Relaxed structures: Pm-3m YAg(110) on Pm-3m TbHg(110)

1 cell of YAg(110) on 1 of TbHg(110), with [001] along [001]; the film is strained by +2.3% and +2.3% in the plane and −2.0% along its normal. The learned potential PET-MAD placed the film on the substrate, for up to three pairs of terminations. DFT then relaxed up to 6 Å on each side of the interface, with the rest of the substrate held and the rest of the film rigid, and the same atoms of each slab alone.

The interface (5 Ag, 5 Hg, 5 Tb and 5 Y atoms), relaxed in r2SCAN+rVV10:
20
Lattice="3.6946 0 0 0 5.225 0 0 0 36" pbc="T T F"
Hg 1.842 2.604 6.508
Tb 3.691 5.214 6.534
Tb 0.003 2.602 9.138
Hg 1.845 5.221 9.111
Tb 0 0 11.746
Hg 1.847 2.612 11.746
Hg 1.846 0.008 14.383
Tb 0 2.619 14.39
Tb 3.692 0.006 17.028
Hg 1.846 2.617 16.97
Ag 1.844 0.012 19.526
Y 3.693 2.622 19.565
Y 3.691 0.008 22.014
Ag 1.844 2.619 22.038
Ag 1.844 0.009 24.482
Y 3.692 2.622 24.482
Y 3.691 0.004 26.965
Ag 1.845 2.617 27.06
Ag 1.843 0.006 29.297
Y 3.694 2.62 29.456

The strained slab of Pm-3m YAg(110) alone (5 Ag and 5 Y atoms), relaxed in r2SCAN+rVV10:
10
Lattice="3.6946 0 0 0 5.225 0 0 0 23.04" pbc="T T F"
Y 3.691 2.624 6.55
Ag 1.839 0.01 6.707
Ag 1.842 2.622 8.946
Y 3.688 0.009 9.039
Ag 1.841 0.012 11.517
Y 3.688 2.625 11.517
Y 3.688 0.008 13.999
Ag 1.842 2.62 14.095
Ag 1.84 0.01 16.332
Y 3.691 2.623 16.49
